Relaxed structures: Fm-3m ThP(100) on Fm-3m Cu(110)

6 cells of ThP(100) on 11 of Cu(110), with [011] along [3-3-2]; the film is strained by +1.1% and −4.7% in the plane and +0.6% along its normal. The learned potential PET-MAD placed the film on the substrate, for up to three pairs of terminations. DFT then relaxed up to 6 Å on each side of the interface, with the rest of the substrate held and the rest of the film rigid, and the same atoms of each slab alone.

The interface (110 Cu, 24 P and 24 Th atoms), relaxed in r2SCAN+rVV10:
158
Lattice="-7.5718 -3.5694 0 5.0479 -10.7081 0 0 0 35.84" pbc="T T F"
Cu -1.258 -12.495 6.817
Cu -3.782 -8.925 6.817
Cu -1.258 -8.925 6.817
Cu 1.266 -8.925 6.817
Cu 3.789 -8.925 6.817
Cu -6.306 -5.356 6.817
Cu -3.782 -5.356 6.817
Cu -1.258 -5.356 6.817
Cu 1.266 -5.356 6.817
Cu -3.782 -1.787 6.817
Cu -1.258 -1.787 6.817
Cu -2.52 -10.71 7.952
Cu 0.004 -10.71 7.952
Cu 2.528 -10.71 7.952
Cu -5.044 -7.141 7.952
Cu -2.52 -7.141 7.952
Cu 0.004 -7.141 7.952
Cu 2.528 -7.141 7.952
Cu -7.568 -3.571 7.952
Cu -5.044 -3.571 7.952
Cu -2.52 -3.571 7.952
Cu 0.004 -3.571 7.952
Cu -1.257 -12.493 9.249
Cu -3.781 -8.923 9.249
Cu -1.257 -8.923 9.249
Cu 1.267 -8.923 9.249
Cu 3.791 -8.923 9.249
Cu -6.305 -5.354 9.249
Cu -3.781 -5.354 9.249
Cu -1.257 -5.354 9.249
Cu 1.267 -5.354 9.249
Cu -3.781 -1.784 9.249
Cu -1.257 -1.784 9.249
Cu -2.523 -10.708 10.484
Cu 0.001 -10.708 10.484
Cu 2.525 -10.708 10.484
Cu -5.046 -7.139 10.484
Cu -2.523 -7.139 10.484
Cu 0.001 -7.139 10.484
Cu 2.525 -7.139 10.484
Cu -7.57 -3.57 10.484
Cu -5.046 -3.57 10.484
Cu -2.523 -3.57 10.484
Cu 0.001 -3.57 10.484
Cu -1.262 -12.493 11.723
Cu -3.786 -8.924 11.723
Cu -1.262 -8.924 11.723
Cu 1.262 -8.924 11.723
Cu 3.786 -8.924 11.723
Cu -6.31 -5.354 11.723
Cu -3.786 -5.354 11.723
Cu -1.262 -5.354 11.723
Cu 1.262 -5.354 11.723
Cu -3.786 -1.785 11.723
Cu -1.262 -1.785 11.723
Cu 2.52 -7.133 12.94
Cu -7.568 -3.573 12.938
Cu -2.516 -10.704 12.991
Cu 0 -10.706 12.984
Cu 2.517 -10.708 12.992
Cu -5.037 -7.134 12.976
Cu -2.515 -7.132 12.996
Cu 0 -7.129 13.009
Cu -5.047 -3.575 13.009
Cu -2.533 -3.573 12.994
Cu -0.009 -3.571 12.977
Cu -1.247 -12.492 14.237
Cu -3.765 -8.918 14.219
Cu 1.246 -8.918 14.24
Cu 3.787 -8.921 14.214
Cu -6.304 -5.378 14.236
Cu 1.259 -5.324 14.235
Cu -1.283 -1.787 14.216
Cu -1.254 -8.904 14.264
Cu -1.269 -5.355 14.26
Cu -3.776 -5.344 14.261
Cu -3.792 -1.793 14.263
Cu 0.002 -0.007 15.344
Cu 2.522 -7.13 15.35
Cu -2.486 -10.734 15.518
Cu -0.003 -10.704 15.483
Cu 2.488 -10.671 15.523
Cu -4.996 -7.137 15.473
Cu -2.51 -7.138 15.535
Cu -2.538 -3.557 15.529
Cu -0.045 -3.558 15.481
Cu 0.009 -7.081 15.572
Cu -5.053 -3.614 15.567
Cu -3.718 -8.998 16.702
Cu 3.791 -8.919 16.733
Cu -1.326 -1.702 16.694
Cu -1.218 -12.539 16.761
Cu 1.222 -12.474 16.805
Cu -1.223 -8.921 16.805
Cu 1.21 -8.875 16.768
Cu -6.283 -5.475 16.768
Cu -3.734 -5.36 16.832
Cu -1.31 -5.324 16.827
Cu 1.255 -5.218 16.758
Cu 2.488 -7.102 17.678
Cu -7.534 -3.613 17.672
Cu -0.01 -10.709 17.922
Cu -4.882 -7.226 17.944
Cu -2.466 -7.289 18.037
Cu -0.148 -3.47 17.961
Cu -2.568 -3.387 18.026
Cu -2.489 -10.806 18.071
Cu 2.492 -10.581 18.083
Cu 0.057 -6.89 18.136
Cu -5.09 -3.761 18.138
P -3.553 -7.95 20.119
P -1.401 -2.664 20.099
Th 0.902 -12.444 20.166
P -1.869 -11.519 20.242
Th -0.797 -8.882 20.158
Th -2.472 -5.31 20.16
Th 4.694 -10.652 20.303
P 1.971 -9.799 20.261
Th 2.972 -7.084 20.308
P 0.252 -6.212 20.353
P -5.202 -4.391 20.364
Th 1.309 -3.509 20.388
P 0.895 -12.434 23.112
P -0.793 -8.874 23.108
P -2.473 -5.3 23.11
Th -1.836 -11.541 23.197
P 4.677 -10.656 23.176
Th 1.938 -9.768 23.201
Th -3.518 -7.966 23.172
P 2.998 -7.083 23.178
Th 0.25 -6.207 23.226
Th -5.196 -4.394 23.231
P 1.313 -3.515 23.217
Th -1.427 -2.635 23.17
Th 0.894 -12.438 26.095
P -1.842 -11.546 26.106
Th 4.679 -10.654 26.095
P 1.944 -9.761 26.106
Th -0.789 -8.869 26.095
P -3.525 -7.976 26.106
Th 2.997 -7.084 26.095
P 0.261 -6.192 26.106
Th -2.472 -5.3 26.095
P -5.207 -4.407 26.106
Th 1.314 -3.515 26.095
P -1.421 -2.623 26.106
Th -1.837 -11.551 28.904
Th 1.948 -9.766 28.904
Th -3.52 -7.981 28.904
Th 0.266 -6.197 28.904
Th -5.203 -4.412 28.904
Th -1.417 -2.627 28.904
P 0.897 -12.441 29.11
P 4.683 -10.656 29.11
P -0.785 -8.872 29.11
P 3 -7.087 29.11
P -2.468 -5.302 29.11
P 1.318 -3.518 29.11

The strained slab of Fm-3m ThP(100) alone (24 P and 24 Th atoms), relaxed in r2SCAN+rVV10:
48
Lattice="-7.5718 -3.5694 0 5.0479 -10.7081 0 0 0 22.4" pbc="T T F"
P -1.833 -11.523 6.724
P 1.953 -9.739 6.723
P -3.515 -7.954 6.723
P 0.27 -6.169 6.723
P -5.198 -4.385 6.724
P -1.412 -2.6 6.724
Th 0.901 -12.415 6.95
Th 4.687 -10.631 6.95
Th -0.781 -8.846 6.95
Th 3.004 -7.062 6.95
Th -2.464 -5.277 6.95
Th 1.322 -3.492 6.95
P 0.899 -12.414 9.745
P 4.685 -10.63 9.745
P -0.783 -8.845 9.745
P 3.002 -7.06 9.745
P -2.466 -5.275 9.745
P 1.32 -3.491 9.745
Th -1.835 -11.522 9.773
Th 1.951 -9.737 9.773
Th -3.517 -7.953 9.773
Th 0.268 -6.168 9.773
Th -5.2 -4.383 9.773
Th -1.414 -2.599 9.773
Th 0.898 -12.413 12.656
P -1.837 -11.52 12.667
Th 4.684 -10.628 12.656
P 1.949 -9.736 12.667
Th -0.784 -8.843 12.656
P -3.52 -7.951 12.667
Th 3.002 -7.059 12.656
P 0.266 -6.166 12.667
Th -2.467 -5.274 12.656
P -5.203 -4.381 12.667
Th 1.319 -3.489 12.656
P -1.417 -2.597 12.667
Th -1.833 -11.525 15.465
Th 1.953 -9.74 15.465
Th -3.515 -7.956 15.465
Th 0.271 -6.171 15.465
Th -5.198 -4.386 15.465
Th -1.412 -2.602 15.465
P 0.902 -12.415 15.671
P 4.688 -10.631 15.671
P -0.781 -8.846 15.671
P 3.005 -7.061 15.671
P -2.463 -5.277 15.671
P 1.323 -3.492 15.671
